Relaxed surfaces of HfTe (P4/nmm)

Miller indices refer to the conventional cell with roughly a = 3.7 Å, c = 7.3 Å. A slab's termination, or an adsorbate's site, needn't be the most stable one. Unless it was free, the lattice is the bulk crystal's, which may come from another functional.

A (001) slab (4 Hf and 4 Te atoms), relaxed in r2SCAN+D4:
8
Lattice="3.7079 0 0 0 3.7079 0 0 0 26.6941" pbc="T T F"
Te 2.781 2.781 7.428
Hf 0.927 0.927 8.782
Hf 2.781 2.781 10.477
Te 0.927 0.927 11.815
Te 2.781 2.781 14.879
Hf 0.927 0.927 16.217
Hf 2.781 2.781 17.912
Te 0.927 0.927 19.266
